Relaxed structures from a DFT study of interstitial Na at the I1 stacking fault on (0001) in GaN (P63mc)

They can include metastable forms and reference structures, such as a clean host or a free molecule. Learned potentials proposed many of the starting structures, and made any amorphous part.

A guest at one site (Ga108N108Na, charge +1), relaxed in r2SCAN:
217
Lattice="9.551 -5.5143 0 0 11.0286 0 -1.5918 0.9191 23.3344" pbc="T T T"
Ga 7.942 -2.744 0.015
Ga 6.375 0.007 0.009
Ga 9.544 0.009 0.009
Ga 4.793 2.771 0.015
Ga 7.958 2.752 0.009
Ga 3.19 5.523 0.009
Ga 6.359 5.521 0.009
Ga 1.592 8.255 0.015
Ga 4.776 8.266 0.009
Ga 3.244 -0.031 0.055
Ga 1.592 2.83 0.055
Ga 9.491 5.483 0.055
N 4.775 -2.754 1.955
N 7.955 -2.751 1.958
N 3.188 0.001 1.973
N 6.367 0.005 1.955
N 1.592 2.766 1.973
N 4.779 2.763 1.958
N 7.96 2.76 1.955
N -0.001 5.518 1.955
N 3.185 5.518 1.955
N 6.367 5.519 1.955
N 1.592 8.271 1.958
N -0.005 11.03 1.973
Ga 6.365 -3.673 2.606
Ga 4.787 -0.922 2.615
Ga 7.959 -0.913 2.606
Ga -0.007 1.846 2.61
Ga 3.191 1.846 2.61
Ga 6.369 1.841 2.606
Ga 1.592 4.612 2.615
Ga 4.776 4.601 2.606
Ga 7.948 4.593 2.615
Ga -0.002 7.355 2.606
Ga 3.185 7.355 2.606
Ga 1.592 10.105 2.61
N 6.367 -3.672 4.55
N 1.592 -0.915 4.551
N 4.777 -0.916 4.554
N 7.959 -0.914 4.55
N -0.001 1.843 4.551
N 3.184 1.843 4.551
N 6.368 1.842 4.55
N 1.592 4.602 4.554
N 4.775 4.6 4.55
N 7.957 4.599 4.554
N -0.001 7.357 4.55
N 3.184 7.357 4.55
Ga 4.776 -2.754 5.197
Ga 7.958 -2.752 5.196
Ga -0.001 0.004 5.196
Ga 3.184 0.004 5.196
Ga 6.369 0.005 5.197
Ga 1.592 2.762 5.196
Ga 4.777 2.763 5.196
Ga 7.959 2.76 5.197
Ga -0.001 5.52 5.197
Ga 3.185 5.52 5.197
Ga 6.366 5.52 5.197
Ga 1.592 8.275 5.196
N 4.775 -2.752 7.143
N 7.959 -2.752 7.142
N 0 0.005 7.141
N 3.183 0.005 7.141
N 6.367 0.005 7.143
N 1.591 2.762 7.141
N 4.776 2.762 7.142
N 7.959 2.762 7.143
N 0 5.519 7.143
N 3.184 5.519 7.143
N 6.367 5.52 7.143
N 1.592 8.276 7.142
Ga 6.368 -3.671 7.783
Ga 1.591 -0.914 7.782
Ga 4.775 -0.914 7.782
Ga 7.959 -0.915 7.783
Ga 0 1.843 7.783
Ga 3.183 1.843 7.782
Ga 6.367 1.843 7.783
Ga 1.592 4.6 7.782
Ga 4.776 4.6 7.783
Ga 7.959 4.6 7.782
Ga 0 7.357 7.783
Ga 3.183 7.357 7.783
N 6.368 -3.67 9.733
N 1.591 -0.914 9.732
N 4.774 -0.913 9.732
N 7.959 -0.915 9.733
N 0 1.843 9.733
N 3.183 1.844 9.732
N 6.367 1.843 9.733
N 1.592 4.6 9.732
N 4.776 4.601 9.732
N 7.96 4.6 9.732
N 0 7.357 9.732
N 3.184 7.358 9.733
Ga 4.776 -2.751 10.366
Ga 7.959 -2.752 10.369
Ga 0 0.005 10.368
Ga 3.182 0.006 10.365
Ga 6.367 0.005 10.366
Ga 1.592 2.762 10.368
Ga 4.775 2.763 10.366
Ga 7.96 2.762 10.366
Ga 0 5.518 10.366
Ga 3.184 5.519 10.366
Ga 6.369 5.52 10.366
Ga 1.591 8.277 10.366
N 4.776 -2.751 12.321
N 7.96 -2.753 12.325
N 0 0.006 12.324
N 3.181 0.006 12.32
N 6.367 0.004 12.321
N 1.591 2.762 12.324
N 4.775 2.763 12.321
N 7.96 2.762 12.321
N 0 5.516 12.32
N 3.184 5.519 12.321
N 6.37 5.521 12.32
N 1.591 8.276 12.321
Ga 7.96 -4.59 12.961
Ga 3.183 -1.832 12.952
Ga 6.368 -1.833 12.958
Ga 1.591 0.924 12.961
Ga 4.774 0.924 12.952
Ga 7.96 0.923 12.952
Ga 0 3.68 12.961
Ga 3.183 3.681 12.958
Ga 6.368 3.683 12.952
Ga 1.591 6.437 12.952
Ga 4.777 6.438 12.952
Ga 0 9.196 12.957
N 7.961 -4.59 14.92
N 3.182 -1.831 14.907
N 6.367 -1.834 14.916
N 1.59 0.925 14.92
N 4.772 0.923 14.907
N 7.961 0.921 14.907
N 0 3.679 14.92
N 3.183 3.681 14.916
N 6.369 3.684 14.907
N 1.59 6.435 14.907
N 4.779 6.438 14.907
N 0 9.195 14.916
Ga 4.77 -2.754 15.532
Ga 7.958 -2.752 15.548
Ga 0 0.004 15.548
Ga 3.183 0.005 15.543
Ga 6.365 0.01 15.532
Ga 1.592 2.762 15.548
Ga 4.781 2.761 15.532
Ga 7.955 2.757 15.532
Ga 0 5.518 15.543
Ga 3.185 5.524 15.532
Ga 6.368 5.519 15.543
Ga 1.595 8.272 15.532
N 7.951 -2.749 17.517
N 3.181 0.005 17.504
N 6.36 0.016 17.488
N 7.952 2.749 17.488
N 1.599 2.766 17.517
N 4.789 2.761 17.488
N 0 5.516 17.504
N 3.19 5.53 17.488
N 6.369 5.52 17.504
N 1.599 8.263 17.488
N 4.761 8.275 17.488
N 0 11.024 17.517
Ga 7.957 -4.592 18.138
Ga 3.175 -1.834 18.13
Ga 6.338 -1.817 18.087
Ga 1.594 0.922 18.138
Ga 4.771 0.93 18.13
Ga 7.955 0.916 18.13
Ga 0 3.682 18.138
Ga 3.213 3.697 18.087
Ga 6.375 3.68 18.13
Ga 1.596 6.43 18.13
Ga 4.78 6.444 18.13
Ga 0 9.16 18.087
N 6.269 -1.778 20.046
N 3.282 3.736 20.046
N 0 9.081 20.046
N 7.977 -4.581 20.112
N 1.574 0.933 20.112
N 4.757 0.943 20.091
N 7.951 0.896 20.091
N 0 3.659 20.112
N 6.394 3.685 20.091
N 1.6 6.411 20.091
N 4.794 6.457 20.091
N 3.156 9.2 20.091
Ga 7.795 -2.659 20.637
Ga 1.756 2.855 20.637
Ga 0 10.843 20.638
Ga 3.177 0.008 20.738
Ga 6.339 0.036 20.739
Ga 7.946 2.72 20.739
Ga 4.817 2.769 20.739
Ga 0 5.51 20.738
Ga 3.212 5.55 20.739
Ga 6.374 5.522 20.738
Ga 1.605 8.234 20.739
Ga 4.733 8.284 20.739
Na 0 1.842 21.67
N 4.771 -2.754 22.688
N 7.928 -2.736 22.684
N 3.203 -0.008 22.692
N 6.365 0.007 22.688
N 1.623 2.779 22.684
N 4.779 2.76 22.688
N 7.957 2.757 22.688
N 0 5.54 22.692
N 3.185 5.521 22.688
N 6.348 5.507 22.692
N 1.594 8.272 22.688
N 0 10.996 22.684

A guest at one site (Ga108N108Na, charge +1), relaxed in r2SCAN:
217
Lattice="9.551 -5.5143 0 0 11.0286 0 -1.5918 0.9191 23.3344" pbc="T T T"
N 4.774 -2.754 1.936
N 7.959 -2.757 1.945
N 0.002 0.002 1.949
N 3.182 0.002 1.949
N 6.364 0.001 1.936
N 1.592 2.756 1.949
N 4.775 2.758 1.945
N 7.961 2.761 1.936
N 0.002 5.512 1.936
N 3.182 5.512 1.936
N 6.371 5.515 1.936
N 1.592 8.272 1.945
Ga 1.592 -0.919 2.577
Ga 4.775 -0.918 2.573
Ga 7.957 -0.913 2.561
Ga -0.001 1.839 2.577
Ga 3.184 1.839 2.577
Ga 6.373 1.838 2.561
Ga 1.592 4.596 2.573
Ga 4.777 4.601 2.561
Ga 7.96 4.596 2.573
Ga -0.004 7.349 2.561
Ga 3.187 7.349 2.561
Ga 6.362 7.352 2.561
N 4.773 -0.917 4.534
N 7.952 -0.906 4.518
N -0.008 1.843 4.547
N 3.191 1.843 4.547
N 6.381 1.839 4.518
N 1.592 4.593 4.534
N 4.783 4.608 4.518
N 7.962 4.597 4.534
N -0.007 7.341 4.518
N 3.191 7.341 4.518
N 6.353 7.353 4.518
N 1.592 10.101 4.547
Ga 7.93 -2.74 5.117
Ga 4.805 2.775 5.117
Ga 1.592 8.238 5.117
Ga 3.186 0 5.168
Ga 6.363 0.008 5.16
Ga 1.592 2.76 5.168
Ga 7.967 2.758 5.16
Ga -0.004 5.508 5.16
Ga 3.188 5.508 5.16
Ga 6.372 5.522 5.16
Ga 4.767 8.272 5.16
Ga -0.002 11.028 5.168
N 7.861 -2.7 7.076
N 0.018 0.011 7.142
N 3.165 0.011 7.142
N 6.349 0.021 7.12
N 1.592 2.737 7.142
N 4.874 2.815 7.076
N 7.986 2.764 7.12
N -0.009 5.489 7.12
N 3.192 5.489 7.12
N 6.386 5.536 7.12
N 1.592 8.159 7.076
N 4.748 8.278 7.12
Ga -0.164 1.934 7.667
Ga 3.348 1.934 7.667
Ga 1.592 9.921 7.668
Ga 4.769 -0.914 7.768
Ga 7.931 -0.887 7.769
Ga 6.409 1.848 7.769
Ga 1.592 4.588 7.768
Ga 4.804 4.628 7.769
Ga 7.966 4.6 7.768
Ga -0.013 7.312 7.769
Ga 3.197 7.312 7.769
Ga 6.326 7.362 7.769
Na 1.592 0.92 8.7
N 4.795 -0.929 9.722
N 7.957 -0.915 9.718
N 6.371 1.839 9.718
N -0.031 1.857 9.715
N 3.215 1.857 9.715
N 1.592 4.618 9.722
N 4.778 4.599 9.718
N 7.94 4.585 9.722
N -0.002 7.35 9.718
N 3.185 7.35 9.718
N 6.364 7.353 9.718
N 1.592 10.074 9.715
Ga 7.942 -2.746 10.378
Ga 3.244 -0.034 10.418
Ga 6.375 0.005 10.37
Ga 7.959 2.749 10.37
Ga 1.592 2.827 10.418
Ga 4.793 2.768 10.378
Ga -0.007 5.52 10.37
Ga 3.191 5.52 10.37
Ga 6.36 5.519 10.37
Ga 1.592 8.252 10.378
Ga 4.776 8.263 10.37
Ga -0.06 10.995 10.417
N 7.954 -2.754 12.323
N 3.188 -0.002 12.337
N 6.367 0.003 12.318
N 1.592 2.763 12.337
N 4.78 2.761 12.323
N 7.961 2.757 12.318
N -0.002 5.514 12.318
N 3.185 5.514 12.318
N 6.368 5.517 12.318
N 1.592 8.267 12.323
N 4.774 8.271 12.318
N -0.004 11.027 12.337
Ga 7.95 -4.589 12.979
Ga 6.362 -1.834 12.972
Ga 1.592 0.92 12.975
Ga 4.785 0.926 12.979
Ga 7.959 0.92 12.971
Ga -0.01 3.682 12.979
Ga 3.193 3.682 12.979
Ga 6.372 3.68 12.972
Ga 1.592 6.428 12.972
Ga 4.776 6.434 12.971
Ga 0 9.18 12.979
Ga 3.183 9.18 12.979
N 7.958 -4.593 14.92
N 3.183 -1.839 14.92
N 6.366 -1.836 14.916
N 1.592 0.92 14.916
N 4.776 0.921 14.92
N 7.959 0.92 14.916
N -0.002 3.677 14.92
N 3.185 3.677 14.92
N 6.369 3.678 14.916
N 1.592 6.432 14.916
N 4.775 6.434 14.916
N 0 9.19 14.92
Ga 4.776 -2.757 15.563
Ga 7.957 -2.755 15.563
Ga -0.001 0 15.562
Ga 3.184 0 15.562
Ga 6.368 0.001 15.563
Ga 1.592 2.758 15.562
Ga 4.778 2.759 15.564
Ga 7.959 2.757 15.563
Ga 0 5.516 15.563
Ga 3.184 5.516 15.563
Ga 6.366 5.515 15.563
Ga 1.592 8.27 15.564
N 4.776 -2.757 17.509
N 7.959 -2.756 17.509
N 0 0.001 17.507
N 3.183 0.001 17.508
N 6.368 0.001 17.509
N 1.592 2.758 17.507
N 4.776 2.758 17.509
N 7.959 2.758 17.509
N 0 5.515 17.509
N 3.184 5.515 17.509
N 6.367 5.515 17.509
N 1.592 8.272 17.509
Ga 7.959 -4.594 18.149
Ga 3.184 -1.837 18.149
Ga 6.367 -1.837 18.15
Ga 1.591 0.92 18.149
Ga 4.776 0.92 18.149
Ga 7.959 0.92 18.149
Ga 0 3.677 18.149
Ga 3.183 3.677 18.149
Ga 6.368 3.677 18.15
Ga 1.592 6.434 18.15
Ga 4.776 6.434 18.149
Ga 0 9.191 18.149
N 7.96 -4.594 20.098
N 3.183 -1.837 20.098
N 6.368 -1.838 20.099
N 1.591 0.92 20.098
N 4.775 0.92 20.098
N 7.959 0.92 20.099
N 0 3.676 20.098
N 3.183 3.676 20.098
N 6.368 3.677 20.099
N 1.592 6.434 20.099
N 4.776 6.434 20.099
N 0 9.192 20.098
Ga 4.776 -2.756 20.734
Ga 7.96 -2.757 20.736
Ga 0 0.001 20.736
Ga 3.183 0.001 20.733
Ga 6.367 0 20.734
Ga 1.591 2.758 20.736
Ga 4.775 2.758 20.734
Ga 7.96 2.758 20.734
Ga 0 5.514 20.734
Ga 3.184 5.514 20.734
Ga 6.369 5.516 20.734
Ga 1.591 8.272 20.734
N 4.776 -2.756 22.687
N 7.96 -2.757 22.69
N 0 0.001 22.69
N 3.181 0.002 22.686
N 6.367 0 22.687
N 1.591 2.757 22.69
N 4.775 2.759 22.687
N 7.96 2.758 22.687
N 0 5.512 22.686
N 3.184 5.514 22.687
N 6.37 5.516 22.686
N 1.591 8.272 22.687
Ga 3.183 -1.836 23.316
Ga 6.368 -1.838 23.321
Ga -1.591 0.92 23.324
Ga 1.591 0.92 23.324
Ga 4.774 0.92 23.316
Ga 0 3.676 23.324
Ga 3.183 3.677 23.321
Ga 6.368 3.678 23.316
Ga -1.591 6.433 23.316
Ga 1.591 6.433 23.316
Ga 4.777 6.434 23.316
Ga 0 9.192 23.321

A guest at one site (Ga108N108Na, charge +1), relaxed in r2SCAN:
217
Lattice="9.551 -5.5143 0 0 11.0286 0 -1.5918 0.9191 23.3344" pbc="T T T"
N 4.776 -2.756 1.945
N 7.961 -2.758 1.946
N 0 0.001 1.949
N 3.183 0.001 1.949
N 6.367 0 1.945
N 1.592 2.758 1.949
N 4.773 2.757 1.945
N 7.959 2.759 1.946
N 0.001 5.515 1.945
N 3.183 5.515 1.946
N 6.368 5.514 1.945
N 1.592 8.275 1.945
Ga 6.369 -3.675 2.573
Ga 1.592 -0.917 2.581
Ga 4.775 -0.918 2.578
Ga 7.96 -0.919 2.573
Ga 0.001 1.839 2.582
Ga 3.183 1.839 2.581
Ga 6.366 1.839 2.573
Ga 1.592 4.596 2.579
Ga 4.775 4.595 2.573
Ga 7.96 4.596 2.579
Ga 0.001 7.355 2.573
Ga 3.183 7.355 2.573
N 6.37 -3.675 4.527
N 1.592 -0.916 4.54
N 4.776 -0.918 4.536
N 7.961 -0.92 4.527
N 0.002 1.838 4.541
N 3.182 1.838 4.54
N 6.365 1.839 4.526
N 1.592 4.597 4.536
N 4.774 4.594 4.527
N 7.959 4.596 4.536
N 0.001 7.356 4.527
N 3.183 7.356 4.526
Ga 7.958 -2.756 5.162
Ga -0.001 0 5.167
Ga 3.185 0 5.167
Ga 6.373 0.002 5.152
Ga 1.592 2.76 5.167
Ga 4.776 2.759 5.162
Ga 7.957 2.752 5.152
Ga -0.004 5.52 5.152
Ga 3.188 5.52 5.152
Ga 6.361 5.517 5.152
Ga 1.592 8.271 5.162
Ga 4.778 8.267 5.152
N 7.959 -2.756 7.121
N 3.193 -0.004 7.136
N 6.382 0.001 7.108
N 7.952 2.745 7.108
N 1.592 2.769 7.136
N 4.776 2.759 7.121
N -0.008 5.528 7.108
N 3.191 5.528 7.108
N 6.352 5.516 7.108
N 1.592 8.272 7.121
N 4.783 8.259 7.108
N -0.009 11.024 7.136
Ga 4.807 -0.936 7.702
Ga 1.592 4.633 7.703
Ga 7.928 4.578 7.702
Ga 7.968 -0.919 7.751
Ga -0.005 1.842 7.752
Ga 3.188 1.842 7.752
Ga 6.362 1.832 7.751
Ga 4.767 4.596 7.751
Ga 6.372 7.346 7.751
Ga -0.004 7.361 7.751
Ga 3.188 7.361 7.751
Ga 1.592 10.105 7.752
N 4.893 -0.986 9.666
N 1.592 -0.909 9.717
N 7.991 -0.924 9.711
N 0.008 1.835 9.717
N 3.176 1.835 9.717
N 6.347 1.815 9.711
N 7.842 4.528 9.666
N 4.744 4.591 9.711
N 1.592 4.732 9.666
N 6.388 7.329 9.711
N -0.011 7.383 9.711
N 3.195 7.383 9.711
Ga 3.38 -0.112 10.26
Ga 1.592 2.985 10.26
Ga -0.196 10.916 10.26
Ga 7.966 -2.76 10.361
Ga 6.42 -0.008 10.362
Ga 7.925 2.718 10.362
Ga 4.769 2.754 10.361
Ga 6.315 5.506 10.362
Ga -0.018 5.565 10.362
Ga 3.202 5.565 10.362
Ga 4.809 8.232 10.362
Ga 1.592 8.28 10.361
Na 1.592 0.92 11.026
N 4.781 -2.758 12.311
N 7.962 -2.758 12.315
N 0.001 0.002 12.312
N 3.183 0.002 12.312
N 6.371 -0.003 12.311
N 1.592 2.757 12.312
N 4.773 2.757 12.315
N 7.954 2.757 12.311
N 0.001 5.52 12.311
N 3.182 5.52 12.311
N 6.364 5.512 12.311
N 1.592 8.275 12.315
Ga 3.188 -1.84 12.965
Ga 6.372 -1.84 12.966
Ga 4.78 0.918 12.965
Ga 7.959 0.92 12.969
Ga 0 3.682 12.965
Ga 3.184 3.682 12.965
Ga 6.363 3.675 12.966
Ga 1.592 6.439 12.966
Ga 4.776 6.434 12.969
Ga 7.955 6.432 12.965
Ga -0.004 9.189 12.965
Ga 1.592 0.92 13.218
N 7.961 -4.596 14.916
N 3.184 -1.835 14.916
N 6.369 -1.838 14.913
N 4.774 0.919 14.916
N 7.959 0.92 14.913
N 0.002 3.677 14.916
N 3.182 3.677 14.916
N 6.366 3.676 14.913
N 1.592 6.436 14.913
N 4.776 6.434 14.913
N -0.001 9.193 14.916
N 1.592 0.92 15.063
Ga 4.778 -2.758 15.562
Ga 7.959 -2.756 15.564
Ga 3.219 -0.019 15.611
Ga 6.371 0 15.562
Ga 1.592 2.799 15.61
Ga 4.776 2.758 15.564
Ga 7.956 2.756 15.562
Ga 0 5.519 15.562
Ga 3.184 5.519 15.562
Ga 6.364 5.514 15.562
Ga 1.592 8.272 15.564
Ga -0.035 11.009 15.61
N 4.776 -2.757 17.508
N 7.96 -2.757 17.511
N 3.191 -0.004 17.539
N 6.368 0.001 17.508
N 1.592 2.767 17.539
N 4.775 2.758 17.511
N 7.959 2.758 17.508
N 0 5.516 17.508
N 3.184 5.516 17.508
N 6.367 5.515 17.508
N 1.592 8.273 17.511
N -0.008 11.025 17.539
Ga 7.951 -4.591 18.165
Ga 6.367 -1.837 18.154
Ga 1.592 0.92 18.163
Ga 4.783 0.923 18.165
Ga 7.959 0.92 18.153
Ga -0.007 3.682 18.165
Ga 3.19 3.682 18.166
Ga 6.368 3.678 18.154
Ga 1.592 6.434 18.154
Ga 4.776 6.434 18.153
Ga -0.001 9.183 18.166
Ga 3.185 9.183 18.165
N 7.957 -4.593 20.108
N 6.367 -1.837 20.101
N 1.592 0.92 20.108
N 4.778 0.921 20.109
N 7.959 0.92 20.101
N -0.002 3.678 20.108
N 3.186 3.678 20.109
N 6.368 3.678 20.101
N 1.592 6.434 20.101
N 4.776 6.434 20.101
N 0 9.189 20.109
N 3.184 9.189 20.109
Ga 4.777 -2.757 20.744
Ga 7.957 -2.755 20.747
Ga -0.001 0.001 20.745
Ga 3.184 0.001 20.744
Ga 6.369 0 20.744
Ga 1.591 2.759 20.745
Ga 4.778 2.759 20.746
Ga 7.958 2.757 20.744
Ga 0 5.517 20.744
Ga 3.184 5.517 20.744
Ga 6.366 5.515 20.744
Ga 1.592 8.27 20.746
N 4.777 -2.757 22.693
N 7.96 -2.756 22.695
N 0 0.002 22.693
N 3.183 0.001 22.693
N 6.368 0 22.693
N 1.591 2.758 22.694
N 4.776 2.758 22.694
N 7.959 2.758 22.693
N 0 5.515 22.693
N 3.184 5.516 22.693
N 6.367 5.515 22.693
N 1.592 8.272 22.694
Ga 3.184 -1.837 23.327
Ga 6.368 -1.838 23.329
Ga -1.592 0.92 23.33
Ga 1.591 0.92 23.33
Ga 4.776 0.919 23.327
Ga 0 3.677 23.33
Ga 3.183 3.677 23.327
Ga 6.367 3.678 23.328
Ga -1.591 6.434 23.328
Ga 1.591 6.434 23.328
Ga 4.776 6.434 23.328
Ga 0 9.193 23.327

A guest at one site (Ga108N108Na, charge +1), relaxed in r2SCAN:
217
Lattice="9.551 -5.5143 0 0 11.0286 0 -1.5918 0.9191 23.3344" pbc="T T T"
Ga 4.777 -2.756 0.001
Ga 7.96 -2.756 0
Ga 0.001 0.001 0
Ga 3.185 0.001 0
Ga 6.368 0.001 0.001
Ga 1.593 2.758 0
Ga 4.776 2.758 0
Ga 7.96 2.758 0.001
Ga 0.001 5.515 0.001
Ga 3.184 5.515 0.001
Ga 6.368 5.515 0.001
Ga 1.593 8.273 0
N 4.777 -2.756 1.95
N 7.96 -2.756 1.949
N 0.001 0.001 1.949
N 3.185 0.001 1.949
N 6.368 0.001 1.95
N 1.593 2.758 1.949
N 4.776 2.758 1.949
N 7.96 2.759 1.95
N 0.001 5.516 1.95
N 3.184 5.515 1.95
N 6.368 5.515 1.95
N 1.592 8.273 1.949
Ga 6.369 -3.675 2.586
Ga 1.593 -0.918 2.585
Ga 4.776 -0.918 2.586
Ga 7.961 -0.918 2.586
Ga 0.001 1.839 2.585
Ga 3.184 1.839 2.585
Ga 6.368 1.839 2.584
Ga 1.592 4.596 2.586
Ga 4.776 4.596 2.586
Ga 7.96 4.597 2.586
Ga 0.001 7.354 2.586
Ga 3.185 7.353 2.584
N 6.369 -3.676 4.538
N 1.593 -0.917 4.538
N 4.777 -0.918 4.539
N 7.961 -0.918 4.538
N 0.001 1.839 4.538
N 3.184 1.838 4.538
N 6.368 1.839 4.536
N 1.592 4.596 4.538
N 4.776 4.596 4.539
N 7.96 4.597 4.538
N 0.001 7.354 4.539
N 3.185 7.353 4.536
Ga 4.777 -2.758 5.168
Ga 7.961 -2.756 5.17
Ga 0.001 0.001 5.17
Ga 3.185 0.001 5.171
Ga 6.37 0.002 5.168
Ga 1.592 2.758 5.17
Ga 4.776 2.756 5.168
Ga 7.959 2.759 5.168
Ga 0.001 5.516 5.171
Ga 3.183 5.516 5.168
Ga 6.368 5.515 5.171
Ga 1.594 8.274 5.168
N 7.961 -2.757 7.127
N 0.001 0.002 7.127
N 3.188 -0.001 7.129
N 6.373 0.003 7.124
N 1.592 2.758 7.127
N 4.776 2.754 7.124
N 7.957 2.761 7.124
N 0.001 5.519 7.129
N 3.18 5.517 7.124
N 6.365 5.514 7.129
N 1.596 8.275 7.124
N 4.777 8.268 7.124
Ga 4.785 -0.923 7.746
Ga 4.768 4.591 7.746
Ga 0.001 7.364 7.746
Ga 6.369 -3.675 7.754
Ga 1.592 -0.917 7.754
Ga 7.961 -0.919 7.754
Ga 0.001 1.839 7.758
Ga 3.184 1.839 7.754
Ga 6.368 1.839 7.758
Ga 1.592 4.595 7.754
Ga 7.961 4.597 7.754
Ga 3.185 7.353 7.758
N 1.595 -0.912 9.717
N 4.799 -0.931 9.702
N 7.966 -0.919 9.717
N 0.001 1.839 9.717
N 3.181 1.834 9.717
N 6.368 1.839 9.72
N 1.587 4.596 9.717
N 4.754 4.583 9.702
N 7.958 4.602 9.717
N 6.372 7.348 9.717
N 0.001 7.379 9.702
N 3.185 7.353 9.72
Ga 7.963 -2.758 10.345
Ga 0.001 0.004 10.345
Ga 3.212 -0.015 10.299
Ga 6.377 0 10.346
Ga 1.59 2.757 10.345
Ga 4.771 2.751 10.346
Ga 7.957 2.766 10.346
Ga 0.001 5.547 10.299
Ga 3.176 5.514 10.346
Ga 6.341 5.5 10.299
Ga 1.596 8.281 10.346
Ga 4.782 8.265 10.346
N 7.978 -2.767 12.324
N 3.282 -0.055 12.261
N 0.001 0.022 12.324
N 6.394 -0.006 12.308
N 1.574 2.748 12.324
N 4.758 2.739 12.308
N 7.953 2.784 12.308
N 3.159 5.509 12.308
N 6.271 5.459 12.261
N 0.001 5.627 12.261
N 1.6 8.298 12.308
N 4.795 8.253 12.308
Ga 1.758 0.825 12.858
Ga 0.001 3.868 12.858
Ga 7.795 6.339 12.858
Ga 6.376 -1.842 12.957
Ga 4.818 0.912 12.957
Ga 7.947 0.96 12.957
Ga 6.34 3.645 12.957
Ga 3.177 3.673 12.957
Ga 4.735 6.426 12.957
Ga 1.606 6.475 12.957
Ga 0.001 9.201 12.957
Ga 3.213 9.16 12.957
Na 0.001 1.839 13.886
N 3.186 -1.84 14.906
N 6.35 -1.826 14.91
N 1.624 0.902 14.902
N 4.78 0.92 14.906
N 7.958 0.923 14.906
N 0.001 3.713 14.902
N 3.203 3.688 14.91
N 6.367 3.674 14.906
N 1.595 6.437 14.906
N 4.773 6.435 14.906
N 7.929 6.416 14.902
N 0.001 9.17 14.91
Ga 7.9 -2.722 15.607
Ga 3.202 -0.009 15.567
Ga 6.367 0.009 15.561
Ga 1.652 2.793 15.607
Ga 4.784 2.755 15.561
Ga 7.953 2.753 15.561
Ga 0.001 5.536 15.567
Ga 3.186 5.524 15.561
Ga 6.351 5.505 15.567
Ga 1.6 8.267 15.561
Ga 4.769 8.269 15.561
Ga 0.001 10.961 15.607
N 4.776 -2.757 17.507
N 7.956 -2.754 17.525
N 3.188 -0.001 17.51
N 6.369 0.002 17.507
N 1.597 2.761 17.525
N 4.777 2.757 17.507
N 7.959 2.758 17.507
N 0.001 5.519 17.51
N 3.184 5.516 17.507
N 6.365 5.513 17.51
N 1.594 8.273 17.507
N 0.001 11.025 17.526
Ga 3.185 -1.839 18.158
Ga 6.357 -1.831 18.167
Ga 1.6 0.916 18.163
Ga 4.778 0.921 18.158
Ga 7.958 0.921 18.158
Ga 0.001 3.685 18.163
Ga 3.196 3.684 18.167
Ga 6.368 3.675 18.158
Ga 1.594 6.436 18.158
Ga 4.774 6.435 18.158
Ga 7.953 6.43 18.163
Ga 0.001 9.178 18.167
N 7.959 -4.595 20.103
N 3.184 -1.838 20.102
N 6.366 -1.836 20.106
N 1.593 0.92 20.103
N 4.777 0.92 20.102
N 7.96 0.92 20.102
N 0.001 3.678 20.103
N 3.186 3.678 20.106
N 6.368 3.677 20.102
N 1.593 6.434 20.102
N 4.776 6.435 20.102
N 0.001 9.189 20.106
Ga 4.775 -2.757 20.749
Ga 7.959 -2.756 20.748
Ga 0.001 0 20.748
Ga 3.186 0 20.748
Ga 6.368 0.003 20.749
Ga 1.593 2.758 20.748
Ga 4.778 2.757 20.75
Ga 7.959 2.757 20.749
Ga 0.001 5.517 20.748
Ga 3.185 5.517 20.749
Ga 6.367 5.515 20.748
Ga 1.594 8.271 20.75
N 4.776 -2.756 22.695
N 7.96 -2.756 22.693
N 0.001 0.001 22.693
N 3.185 0.001 22.694
N 6.368 0.001 22.695
N 1.593 2.758 22.693
N 4.777 2.758 22.695
N 7.96 2.758 22.695
N 0.001 5.516 22.694
N 3.184 5.516 22.695
N 6.368 5.515 22.694
N 1.593 8.272 22.695
